Relaxed structures from a DFT study of an O vacancy near the interface of HfO2/SiO2 on Si0.75Ge0.25(001) strained to Si

They can include metastable forms and reference structures, such as a clean host or a free molecule. Learned potentials proposed many of the starting structures, and made any amorphous part.

A reaction's end (Ge22H4Hf33O129Si100), relaxed in r2SCAN:
288
Lattice="10.8885 0 0 0 10.8885 0 1.0626 -0.3853 38.1647" pbc="T T T"
O 2.865 2.772 0.084
O 8.338 8.14 0.134
Si 4.07 3.87 0.226
Si 9.5 9.279 0.205
Si 1.615 1.758 0.334
Si 2.025 7.072 0.298
Si 4.1 9.402 0.297
Si 7.228 6.989 0.41
Si 7.524 1.811 0.493
Si 9.167 3.582 0.498
Si 0.272 8.15 1.51
Ge 2.853 0.07 1.556
Si 8.541 0.061 1.644
Si 5.702 2.787 1.619
Si 3.096 5.517 1.644
Ge 5.62 8.192 1.648
Ge 8.33 5.401 1.747
Ge 0.094 2.766 1.777
Si 4.324 1.387 2.955
Ge 1.589 4.221 3.011
Si 9.839 6.801 2.978
Si 1.55 9.532 2.986
Ge 7.053 9.624 2.989
Si 6.944 4.101 3.149
Si 4.364 6.815 3.123
Si 9.795 1.302 3.186
Si 5.647 0.054 4.394
Ge 2.965 2.749 4.379
Si 8.379 2.725 4.443
Si 2.945 8.211 4.387
Ge 8.438 8.172 4.373
Si 0.29 -0.032 4.486
Si 0.236 5.519 4.453
Si 5.683 5.485 4.532
Si 1.622 1.378 5.826
Si 7.013 1.381 5.776
Si 4.294 4.119 5.809
Si 9.77 4.105 5.801
Si 7.076 6.84 5.849
Si 1.603 6.865 5.777
Si 9.78 9.535 5.801
Si 4.321 9.558 5.79
Ge 8.396 0.021 7.166
Si 3.003 0.053 7.192
Si 0.246 2.744 7.187
Ge 5.652 2.733 7.17
Ge 2.946 5.498 7.19
Si 8.449 5.482 7.199
Ge 0.223 8.162 7.197
Si 5.694 8.208 7.195
Si 4.334 1.383 8.611
Si 9.777 1.384 8.566
Si 1.582 4.119 8.574
Ge 7.041 4.129 8.577
Si 4.358 6.832 8.584
Si 9.766 6.813 8.626
Si 7.051 9.55 8.59
Ge 1.616 9.575 8.58
Si 11.077 0.006 9.948
Si 2.993 2.81 9.925
Si 5.735 0.045 9.963
Ge 8.4 2.715 10
Si 5.681 5.483 9.986
Si 11.141 5.466 9.98
Ge 3.011 8.187 10.008
Si 8.402 8.195 9.974
Si 1.6 1.409 11.152
Si 9.741 4.15 11.326
Si 7.034 6.849 11.337
Si 4.438 9.578 11.335
Si 7.04 1.345 11.447
Si 4.355 4.123 11.392
Si 1.605 6.812 11.379
Si 9.735 9.541 11.397
Ge 3.013 0.128 12.532
Ge 11.102 2.681 12.553
Si 11.126 8.175 12.741
Si 5.706 2.748 12.809
Si 3.038 5.545 12.751
Ge 8.386 5.517 12.764
Ge 5.756 8.213 12.821
Si 8.368 -0.043 12.854
Ge 1.618 4.066 13.905
Si 1.693 9.61 13.88
Si 4.346 1.325 14.119
Si 9.801 1.342 14.055
Si 7.025 4.135 14.209
Si 4.3 6.932 14.241
Si 9.791 6.867 14.202
Ge 7.128 9.492 14.489
Si 0.563 0.192 15.271
Si 2.678 2.486 15.25
Si 8.745 2.968 15.337
Si 10.981 5.186 15.274
Si 3.277 8.782 15.386
Si 5.899 5.786 15.531
Si 5.1 10.41 15.462
O 1.6 1.361 15.755
O 9.877 4.067 15.832
Si 8.378 7.793 15.924
O 7.133 6.719 16.091
H 0.871 5.772 16.387
O 3.064 3.293 16.604
O 8.175 2.174 16.651
O 11.133 10.254 16.659
O 2.433 8.657 16.826
H 5.292 -0.022 16.87
O 5.074 5.398 16.887
Si 1.192 9.349 17.638
O 6.44 3.525 18.019
Si 7.822 2.688 18.145
Si 2.557 3.345 18.137
O 9.95 5.862 18.098
O 1.031 3.944 18.236
Si 9.634 7.461 18.202
O 11.072 8.225 18.226
Si 5.274 4.616 18.28
O 2.627 1.853 18.736
O 9.185 3.427 18.666
O 3.795 4.174 18.819
Si 10.454 4.465 18.783
O 1.835 10.22 18.843
O 7.389 1.468 19.09
O 5.919 5.539 19.444
Si 1.987 0.719 19.676
O 8.911 7.73 19.688
O 11.386 1.267 20.043
O 6.595 10.056 20.116
O 10.681 4.745 20.348
Si 7.464 0.529 20.389
O 9.058 0.24 20.581
O 2.85 0.529 21.026
Si 6.35 5.161 20.96
Si 10.317 1.016 21.202
O 7.791 4.5 21.232
Si 9.149 7.972 21.291
Hf 5.952 8.781 21.454
O 5.25 4.127 21.59
O 6.338 6.64 21.652
O 10.345 8.909 21.653
O 7.009 1.201 21.778
O 3.22 5.732 21.807
O 9.982 2.405 22.044
Hf 9.685 4.456 21.961
O 4.099 8.213 22.021
O 9.266 6.566 22.163
O 7.826 8.562 22.154
O 2.814 3.117 22.313
Si 3.853 4.34 22.34
O 1.507 7.66 22.291
O 10.951 0.245 22.483
Si 2.974 7.159 22.512
O 5.342 10.262 22.717
Hf 3.101 1.004 22.931
Hf 11.523 9.2 23.238
O 11.259 4.803 23.283
O 2.522 9.927 23.432
Hf 7.556 6.629 23.457
Hf 6.533 0.836 23.673
O 4.858 1.941 23.724
O 1.538 1.787 23.862
O 3.804 4.579 23.997
O 6.44 5.003 23.959
Hf 10.387 1.516 24.105
O 8.364 1.967 24.142
O 8.828 4.859 24.079
O 3.311 7.186 24.186
O 5.847 7.607 24.169
Hf 1.804 3.804 24.31
Hf 4.394 9.175 24.264
O 11.424 7.808 24.793
Hf 10.397 6.013 24.878
O 8.698 7.439 24.918
O 10.594 10.58 24.881
O 6.178 10.135 25.032
Hf 7.467 3.596 25.149
Hf 5.008 5.912 25.122
O 3.672 0.317 25.188
O 10.962 3.056 25.399
O 1.346 5.46 25.608
O 6.542 1.66 25.682
Hf 4.506 2.185 25.856
O 2.677 2.989 26.035
O 5.552 3.998 26.067
Hf 2.12 7.299 26.148
O 3.681 8.754 26.168
O 6.666 6.261 26.464
O 3.727 6.01 26.648
O 8.567 9.755 26.662
O 9.752 5.982 26.75
Hf 6.782 -0.259 26.895
Hf 8.266 7.572 26.918
Hf 10.488 10.402 26.932
O 1.422 0.759 26.995
O 7.963 3.744 27.041
O 1.247 9.102 27.007
Hf 2.986 10.456 27.042
O 9.893 1.437 27.176
Hf 0.908 2.7 27.3
O 4.656 0.873 27.487
O 6.462 8.803 27.7
Hf 6.48 4.903 28.033
O 1.907 6.885 28.209
O 9.943 7.933 28.158
O 7.232 1.122 28.327
O 10.358 3.902 28.343
Hf 8.845 2.482 28.517
O 2.214 3.776 28.461
O 4.879 3.654 28.598
Hf 3.348 5.461 28.634
O 7.993 6.161 28.692
Hf 9.926 5.845 28.894
O 5.195 6.377 28.989
O 2.744 9.702 29.004
O 10.592 10.32 29.021
Hf 11.694 8.499 29.119
Hf 5.57 1.867 29.349
O 0.901 1.857 29.496
O 7.274 3.46 29.546
Hf 5.744 8.316 29.536
O 5.379 10.47 29.8
O 3.703 1.493 30.041
Hf 2.335 2.96 30.346
O 11.037 6.93 30.259
O 9.25 1.865 30.411
O 2.878 5.103 30.524
O 7.361 8.201 30.517
Hf 10.877 0.479 30.729
Hf 3.574 10.345 30.661
O 9.52 4.651 30.886
O 4.38 8.457 31.034
O 0.909 9.351 31.029
O 5.834 2.49 31.383
Hf 7.909 3.233 31.537
O 1.927 0.847 31.752
O 1.039 3.677 31.803
Si 10.56 4.493 32.105
Si 7.694 8.4 32.086
O 3.491 3.375 32.215
O 7.061 4.918 32.226
O 9.157 7.842 32.35
Hf 11.149 7.861 32.29
O 9.865 0.086 32.424
O 2.379 7.202 32.409
O 7.445 9.947 32.464
Hf 2.498 5.174 32.609
Si 4.818 2.592 32.663
O 7.793 1.701 32.779
O 11.219 5.806 32.766
O 3.196 9.829 32.846
O 6.487 7.583 32.903
O 4.245 1.111 33.036
Si 8.393 0.24 33.073
Si 2.733 0.468 33.139
O 4.713 5.935 33.092
Hf 4.04 7.943 33.108
O 9.746 3.578 33.21
Si 6.364 5.93 33.241
O 5.431 3.309 33.996
O 11.188 8.71 34.083
O 1.918 0.775 34.463
O 2.428 5.186 34.573
O 8.255 0.059 34.698
O 7.178 5.835 34.655
Si 9.972 3.428 34.871
O 3.405 7.601 34.966
O 11.5 2.878 35.211
O 8.781 2.5 35.412
O 9.631 4.908 35.413
O 9.252 7.465 35.396
O 3.483 2.54 35.481
Si 5.111 2.791 35.527
Si 10.753 8.13 35.519
Si 1.951 1.957 35.585
Si 8.483 6.055 35.614
Si 2.433 6.437 35.597
Si 7.801 1.232 35.713
O 6.189 1.558 35.663
O 11.813 6.964 35.88
O 5.452 3.786 36.779
O 10.822 9.206 36.768
O 1.865 1.271 37.052
O 2.854 5.873 37.067
O 7.879 5.981 37.121
O 8.13 0.772 37.218
H 10.726 3.636 37.345
H 5.818 9.591 37.258
O 4.052 7.917 37.979

A reaction's end (Ge22H6Hf33O129Si100), relaxed in HSE06:
290
Lattice="10.8885 0 0 0 10.8885 0 1.0626 -0.3853 38.1647" pbc="T T T"
O 2.87 2.759 0.111
Si 4.071 3.858 0.239
O 8.343 8.134 0.162
Si 9.504 9.27 0.217
Si 1.622 1.744 0.348
Si 2.028 7.071 0.302
Si 4.101 9.397 0.309
Si 7.231 6.986 0.422
Si 7.522 1.803 0.512
Si 9.161 3.568 0.519
Si 0.276 8.145 1.52
Ge 2.857 0.062 1.574
Si 5.702 2.78 1.636
Si 3.098 5.512 1.647
Si 8.543 0.052 1.652
Ge 5.618 8.186 1.659
Ge 0.094 2.756 1.786
Ge 8.33 5.394 1.76
Si 4.328 1.38 2.968
Ge 1.59 4.217 3.013
Si 9.844 6.794 2.984
Si 1.55 9.524 2.997
Ge 7.054 9.618 2.997
Si 4.364 6.803 3.131
Si 9.796 1.292 3.194
Si 6.944 4.095 3.161
Si 5.65 0.049 4.401
Ge 2.966 2.745 4.382
Si 8.382 2.718 4.446
Si 2.947 8.204 4.39
Ge 8.441 8.165 4.375
Si 0.292 -0.039 4.493
Si 0.238 5.512 4.457
Si 5.684 5.479 4.54
Si 1.624 1.373 5.829
Si 7.016 1.375 5.777
Si 4.295 4.113 5.811
Si 9.772 4.099 5.801
Si 1.605 6.859 5.776
Si 9.782 9.528 5.803
Si 4.323 9.552 5.792
Si 7.078 6.835 5.852
Si 3.007 0.05 7.189
Ge 8.399 0.017 7.164
Si 0.248 2.74 7.185
Ge 5.654 2.728 7.168
Ge 2.947 5.495 7.189
Si 8.453 5.477 7.197
Ge 0.226 8.156 7.196
Si 5.697 8.204 7.193
Si 4.337 1.378 8.608
Si 9.782 1.38 8.562
Si 1.583 4.115 8.571
Ge 7.044 4.124 8.573
Si 4.363 6.828 8.58
Si 9.768 6.808 8.623
Si 7.053 9.546 8.587
Ge 1.62 9.571 8.575
Si 11.08 0.002 9.94
Si 2.997 2.808 9.916
Si 5.74 0.042 9.957
Ge 8.404 2.709 9.994
Si 5.684 5.48 9.977
Si 11.145 5.463 9.974
Ge 3.017 8.185 10.003
Si 8.405 8.192 9.965
Si 1.604 1.405 11.137
Si 9.744 4.15 11.316
Si 7.036 6.847 11.323
Si 4.446 9.575 11.328
Si 7.042 1.341 11.441
Si 4.359 4.122 11.381
Si 1.608 6.81 11.369
Si 9.738 9.539 11.385
Ge 3.019 0.128 12.518
Ge 11.106 2.677 12.536
Si 3.047 5.549 12.736
Ge 8.388 5.517 12.748
Si 11.129 8.173 12.725
Si 8.372 -0.047 12.841
Si 5.709 2.749 12.797
Ge 5.765 8.212 12.81
Ge 1.625 4.069 13.881
Si 1.696 9.607 13.861
Si 9.804 1.34 14.037
Si 4.351 1.326 14.104
Si 7.027 4.138 14.192
Si 4.308 6.933 14.228
Si 9.791 6.868 14.183
Ge 7.139 9.486 14.476
Si 0.571 0.195 15.248
Si 2.681 2.489 15.231
Si 10.981 5.185 15.246
Si 8.748 2.968 15.313
Si 3.283 8.785 15.362
Si 5.106 10.407 15.435
Si 5.91 5.791 15.519
O 1.604 1.365 15.72
O 9.875 4.07 15.793
Si 8.387 7.793 15.907
O 7.141 6.725 16.074
H 0.865 5.764 16.364
O 8.183 2.18 16.631
O 3.054 3.292 16.587
O 11.151 10.265 16.639
H 5.295 -0.035 16.846
O 2.453 8.674 16.811
O 5.09 5.406 16.879
Si 1.209 9.364 17.618
O 6.44 3.516 17.988
Si 7.834 2.702 18.12
Si 2.552 3.353 18.119
O 9.971 5.888 18.086
O 1.036 3.967 18.228
Si 9.65 7.481 18.185
O 11.085 8.246 18.201
Si 5.28 4.604 18.26
O 9.185 3.463 18.626
O 2.611 1.868 18.725
O 3.798 4.174 18.791
Si 10.458 4.487 18.77
O 1.851 10.232 18.825
O 7.422 1.497 19.084
H 5.015 8.433 19.237
O 5.918 5.511 19.439
H 5.006 7.707 19.456
Si 1.986 0.728 19.666
O 8.929 7.755 19.666
O 11.382 1.256 20.037
O 6.598 10.107 20.104
O 10.663 4.745 20.338
Si 7.469 0.565 20.389
O 9.055 0.258 20.595
O 2.85 0.546 21.011
Si 6.334 5.151 20.964
Si 10.321 1.024 21.204
O 7.772 4.501 21.247
Si 9.136 7.975 21.277
Hf 5.928 8.783 21.388
O 5.226 4.129 21.589
O 6.303 6.634 21.64
O 10.318 8.906 21.685
O 7.003 1.239 21.769
O 3.22 5.752 21.816
O 9.99 2.412 22.044
Hf 9.674 4.465 21.959
O 9.242 6.567 22.139
O 4.108 8.228 22.094
O 7.792 8.547 22.105
O 2.795 3.139 22.318
Si 3.838 4.353 22.347
O 1.513 7.683 22.291
O 10.951 0.252 22.482
Si 2.969 7.168 22.537
O 5.363 10.254 22.697
Hf 3.078 1.015 22.925
Hf 11.519 9.211 23.245
O 11.237 4.81 23.287
Hf 7.534 6.633 23.442
O 2.518 9.946 23.427
Hf 6.521 0.844 23.653
O 4.835 1.93 23.71
O 1.524 1.806 23.855
O 3.794 4.586 23.999
O 6.432 5.007 23.966
Hf 10.382 1.528 24.102
O 8.356 1.976 24.141
O 8.814 4.868 24.069
O 3.296 7.183 24.204
O 5.841 7.593 24.196
Hf 4.403 9.173 24.243
Hf 1.791 3.817 24.318
O 11.413 7.815 24.793
Hf 10.381 6.021 24.876
O 8.682 7.43 24.91
O 10.59 10.596 24.88
O 6.171 10.147 25.022
Hf 5.004 5.907 25.138
O 3.659 0.328 25.193
Hf 7.456 3.602 25.152
O 10.957 3.058 25.402
O 1.33 5.472 25.603
O 6.526 1.67 25.658
Hf 4.492 2.18 25.842
O 2.665 2.994 26.032
O 5.543 3.998 26.071
Hf 2.115 7.306 26.149
O 3.665 8.766 26.151
O 6.659 6.257 26.479
O 3.715 6.018 26.657
O 9.738 5.988 26.749
O 8.565 9.756 26.659
Hf 6.778 -0.254 26.885
Hf 8.261 7.571 26.918
Hf 10.486 10.413 26.932
O 1.417 0.762 27.001
O 7.945 3.742 27.049
O 1.241 9.108 27.012
Hf 2.98 10.457 27.04
O 9.894 1.444 27.186
Hf 0.902 2.701 27.306
O 4.653 0.881 27.479
O 6.465 8.815 27.703
Hf 6.476 4.908 28.046
O 1.903 6.89 28.21
O 9.939 7.925 28.158
O 7.221 1.13 28.314
O 10.348 3.905 28.345
Hf 8.835 2.486 28.519
O 2.209 3.777 28.466
O 4.878 3.667 28.617
Hf 3.343 5.464 28.639
O 7.99 6.166 28.695
Hf 9.922 5.852 28.89
O 5.185 6.389 28.994
O 2.742 9.704 29.007
O 10.59 10.317 29.017
Hf 11.688 8.502 29.118
Hf 5.564 1.867 29.349
O 0.897 1.861 29.51
Hf 5.745 8.328 29.539
O 7.271 3.457 29.555
O 5.37 10.476 29.793
O 3.702 1.497 30.045
O 11.029 6.933 30.256
O 9.236 1.854 30.407
Hf 2.334 2.964 30.351
O 2.867 5.097 30.525
O 7.357 8.222 30.527
Hf 10.868 0.477 30.726
Hf 3.57 10.352 30.663
O 9.526 4.628 30.914
O 4.388 8.473 31.042
O 0.893 9.348 31.027
O 5.838 2.478 31.394
Hf 7.908 3.229 31.544
O 1.927 0.836 31.755
O 1.052 3.674 31.82
Si 10.571 4.481 32.126
Si 7.701 8.408 32.092
O 3.503 3.383 32.21
O 7.065 4.91 32.248
O 9.162 7.848 32.346
Hf 11.15 7.856 32.291
O 9.868 0.09 32.427
O 2.389 7.202 32.413
O 7.455 9.949 32.485
Hf 2.506 5.177 32.612
Si 4.818 2.588 32.667
O 7.809 1.703 32.79
O 11.231 5.803 32.761
O 3.199 9.832 32.848
O 6.501 7.583 32.908
O 4.235 1.113 33.035
Si 8.404 0.244 33.085
Si 2.73 0.465 33.142
O 4.729 5.947 33.103
Hf 4.048 7.946 33.111
O 9.778 3.574 33.245
Si 6.377 5.935 33.252
O 5.423 3.294 34.007
O 11.183 8.697 34.09
O 1.919 0.777 34.467
O 2.439 5.198 34.574
O 8.269 0.062 34.709
O 7.19 5.843 34.666
Si 9.99 3.422 34.901
O 3.418 7.608 34.97
O 11.515 2.872 35.25
O 8.804 2.488 35.434
O 9.631 4.896 35.442
O 9.268 7.452 35.414
O 3.492 2.519 35.501
Si 5.116 2.775 35.538
Si 10.763 8.124 35.529
Si 1.962 1.941 35.604
Si 8.49 6.05 35.63
Si 2.449 6.445 35.598
Si 7.815 1.23 35.726
O 6.205 1.554 35.668
O 11.832 6.97 35.886
O 5.454 3.762 36.795
O 10.826 9.192 36.783
O 1.885 1.244 37.064
O 2.865 5.883 37.069
O 7.88 5.986 37.133
O 8.128 0.774 37.235
H 5.82 9.588 37.272
H 10.712 3.62 37.364
O 4.049 7.921 37.995

A reaction's end (Ge22H6Hf33O129Si100), relaxed in HSE06:
290
Lattice="10.8885 0 0 0 10.8885 0 1.0626 -0.3853 38.1647" pbc="T T T"
O 2.803 2.794 0.1
O 8.268 8.17 0.139
Si 4.013 3.881 0.23
Si 9.442 9.291 0.201
Si 1.566 1.767 0.338
Si 1.96 7.084 0.298
Si 4.015 9.417 0.252
Si 7.17 7.008 0.398
Si 7.465 1.825 0.498
Si 9.093 3.591 0.482
Ge 2.791 0.079 1.535
Si 0.203 8.16 1.492
Si 8.481 0.076 1.627
Si 5.637 2.799 1.606
Si 3.037 5.536 1.63
Ge 5.534 8.208 1.597
Ge 8.262 5.414 1.724
Ge 10.909 2.78 1.75
Si 4.248 1.404 2.919
Si 9.762 6.82 2.94
Ge 6.96 9.648 2.928
Ge 1.505 4.25 2.966
Si 1.47 9.552 2.952
Si 6.867 4.124 3.119
Si 4.292 6.842 3.093
Si 9.72 1.324 3.161
Si 5.561 0.071 4.338
Ge 2.875 2.77 4.314
Si 2.86 8.233 4.34
Ge 8.339 8.194 4.295
Si 0.21 -0.015 4.445
Si 8.295 2.746 4.399
Si 0.148 5.54 4.403
Si 5.602 5.509 4.489
Si 6.915 1.401 5.708
Si 4.196 4.14 5.734
Si 9.679 4.136 5.74
Si 1.506 6.891 5.712
Si 4.229 9.588 5.727
Si 9.668 9.552 5.718
Si 1.534 1.41 5.762
Si 6.99 6.878 5.782
Ge 8.292 0.038 7.082
Si 2.909 0.087 7.114
Ge 5.543 2.749 7.086
Si 11.042 2.775 7.11
Ge 2.841 5.513 7.105
Si 8.354 5.521 7.117
Si 5.598 8.238 7.114
Ge 10.986 8.18 7.105
Ge 1.473 9.621 8.448
Si 4.223 1.417 8.538
Si 9.667 1.418 8.454
Si 1.482 4.145 8.501
Ge 6.923 4.172 8.455
Si 4.247 6.861 8.469
Si 6.939 9.583 8.509
Si 9.663 6.835 8.554
Si 10.968 0.062 9.832
Ge 8.288 2.764 9.85
Ge 2.851 8.213 9.83
Si 5.619 0.08 9.877
Si 2.88 2.838 9.857
Si 5.547 5.499 9.859
Si 11.04 5.486 9.903
Si 8.29 8.226 9.876
Si 1.469 1.448 11.078
Si 4.228 9.602 11.146
Si 9.639 4.138 11.211
Si 6.902 6.849 11.181
Si 6.927 1.446 11.302
Si 4.235 4.169 11.307
Si 1.513 6.853 11.263
Si 9.633 9.604 11.254
Ge 2.87 0.142 12.433
Ge 10.979 2.698 12.513
Ge 5.487 8.181 12.541
Si 8.276 0.081 12.646
Ge 8.259 5.499 12.585
Si 11.038 8.242 12.576
Si 5.593 2.807 12.714
Si 2.911 5.58 12.671
Si 1.569 9.634 13.819
Ge 1.459 4.152 13.859
Si 9.648 6.917 13.914
Ge 6.796 9.625 13.945
Si 9.689 1.343 14.03
Si 4.184 1.398 13.984
Si 6.94 4.171 14.118
Si 4.195 6.941 14.158
Si 2.557 2.555 15.176
Si 10.784 5.314 15.172
Si 8.079 8.105 15.165
Si 0.484 0.204 15.27
Si 8.647 3.009 15.285
Si 3.198 8.811 15.276
Si 4.974 10.472 15.253
Si 5.893 5.88 15.43
O 1.486 1.429 15.686
O 9.714 4.181 15.735
O 7.055 6.977 15.801
H 8.711 8.918 16.223
H 0.632 5.936 16.291
O 3.088 3.293 16.522
H 5.37 -0.046 16.641
O 8.184 2.218 16.64
O 11.167 10.27 16.685
O 2.444 8.683 16.76
O 5.304 5.44 16.886
Si 1.261 9.381 17.646
H 8.84 7.75 17.672
Si 2.705 3.34 18.089
O 6.588 3.535 18.142
Si 7.956 2.672 18.176
O 1.188 3.907 18.276
Si 5.438 4.656 18.283
O 10.249 5.83 18.331
O 11.234 8.267 18.375
O 9.348 3.387 18.646
Si 9.896 7.38 18.59
O 2.81 1.859 18.7
O 3.941 4.192 18.725
O 1.964 10.274 18.798
Si 10.637 4.369 18.896
O 7.585 1.427 19.119
O 6.015 5.572 19.491
Si 2.145 0.75 19.65
O 0.67 1.317 20.063
O 9.225 7.6 20.062
O 6.832 9.994 20.177
Si 7.663 0.492 20.43
O 10.818 4.544 20.479
O 9.264 0.234 20.644
O 3.023 0.541 20.983
Si 6.439 5.156 21.002
Si 10.525 1.016 21.247
O 7.889 4.516 21.286
Hf 6.08 8.734 21.488
O 5.317 4.138 21.612
Si 9.283 7.928 21.625
O 6.438 6.607 21.734
O 7.167 1.158 21.808
O 3.27 5.733 21.86
O 10.334 8.993 22.027
O 10.096 2.355 22.13
Hf 9.759 4.4 22.066
O 4.226 8.179 22.051
O 2.892 3.114 22.307
O 1.615 7.724 22.325
O 7.884 8.466 22.341
Si 3.916 4.34 22.362
O 11.266 0.29 22.496
O 9.438 6.519 22.458
Si 3.067 7.173 22.554
O 5.524 10.181 22.762
Hf 3.161 1.028 22.892
O 11.32 4.753 23.37
Hf 0.811 9.24 23.385
O 2.721 9.95 23.461
Hf 7.594 6.568 23.587
Hf 6.64 0.798 23.694
O 4.919 1.848 23.731
O 1.676 1.812 23.949
O 3.877 4.546 24.024
O 6.494 4.931 24.035
Hf 10.514 1.521 24.144
O 8.468 1.922 24.212
O 8.887 4.792 24.196
O 3.385 7.18 24.228
O 5.909 7.542 24.285
Hf 4.512 9.164 24.337
Hf 1.895 3.81 24.401
Hf 10.455 6.015 24.915
O 11.522 7.804 24.869
O 10.718 10.587 24.92
O 8.757 7.403 25.013
O 6.279 10.113 25.082
Hf 7.534 3.544 25.23
Hf 5.064 5.852 25.197
O 3.772 0.27 25.314
O 11.052 3.013 25.465
O 6.602 1.629 25.701
O 1.403 5.453 25.659
Hf 4.561 2.126 25.885
O 2.76 2.983 26.112
O 5.612 3.95 26.146
Hf 2.196 7.278 26.22
O 3.748 8.726 26.23
O 6.731 6.217 26.524
O 3.78 5.973 26.708
O 8.658 9.733 26.713
O 9.834 5.965 26.804
Hf 6.882 10.61 26.942
Hf 8.335 7.54 26.996
Hf 10.573 10.394 26.987
O 1.503 0.732 27.062
O 8.017 3.709 27.12
O 1.322 9.084 27.077
Hf 3.065 10.427 27.126
O 9.966 1.415 27.241
Hf 0.976 2.667 27.367
O 4.727 0.889 27.56
O 6.54 8.796 27.751
Hf 6.542 4.879 28.098
O 10.008 7.898 28.225
O 1.982 6.866 28.27
O 7.295 1.103 28.372
O 10.421 3.871 28.394
O 2.266 3.751 28.525
Hf 8.91 2.457 28.579
O 4.931 3.67 28.692
Hf 3.419 5.425 28.699
O 8.06 6.132 28.74
Hf 9.994 5.813 28.937
O 5.249 6.373 29.038
O 2.804 9.674 29.087
O 10.653 10.292 29.058
Hf 0.864 8.47 29.174
Hf 5.62 1.851 29.385
O 0.941 1.827 29.548
O 7.323 3.418 29.6
Hf 5.788 8.309 29.577
O 5.435 10.458 29.844
O 3.754 1.477 30.09
O 11.099 6.891 30.305
Hf 2.373 2.93 30.398
O 9.292 1.834 30.469
O 2.913 5.071 30.575
O 7.403 8.184 30.551
Hf 3.646 10.342 30.724
Hf 10.912 0.444 30.777
O 9.557 4.617 30.925
O 4.441 8.454 31.091
O 0.905 9.32 31.078
O 5.867 2.464 31.43
Hf 7.943 3.203 31.588
O 1.962 0.81 31.783
O 1.07 3.648 31.848
Si 10.592 4.461 32.143
Si 7.727 8.367 32.119
O 7.077 4.89 32.248
O 3.511 3.345 32.254
Hf 11.17 7.822 32.324
O 2.406 7.179 32.442
O 9.181 7.796 32.38
O 9.89 0.06 32.468
O 7.481 9.909 32.504
Hf 2.523 5.152 32.644
Si 4.839 2.563 32.691
O 7.817 1.663 32.814
O 11.249 5.77 32.803
O 6.512 7.552 32.923
O 3.227 9.806 32.889
Si 8.42 0.208 33.109
O 4.265 1.081 33.059
O 4.735 5.915 33.119
Hf 4.066 7.917 33.143
Si 2.755 0.439 33.175
O 9.76 3.554 33.239
Si 6.382 5.903 33.255
O 5.434 3.288 34.022
O 11.191 8.697 34.104
O 1.918 0.755 34.478
O 2.438 5.173 34.603
O 8.257 0.033 34.73
O 7.188 5.808 34.666
Si 9.971 3.404 34.899
O 3.423 7.579 34.997
O 11.498 2.858 35.23
O 8.781 2.473 35.43
O 9.624 4.881 35.436
O 9.262 7.437 35.405
O 3.476 2.509 35.492
Si 5.099 2.769 35.544
Si 10.752 8.119 35.532
Si 1.944 1.936 35.596
Si 8.485 6.036 35.623
Si 2.435 6.427 35.615
Si 7.789 1.215 35.723
O 6.179 1.542 35.675
O 11.822 6.968 35.896
O 5.423 3.769 36.79
O 10.792 9.2 36.772
O 1.841 1.249 37.054
O 2.825 5.855 37.087
O 7.855 5.98 37.114
O 8.09 0.764 37.233
H 5.719 9.604 37.205
H 10.651 3.635 37.328
O 3.948 7.947 37.962
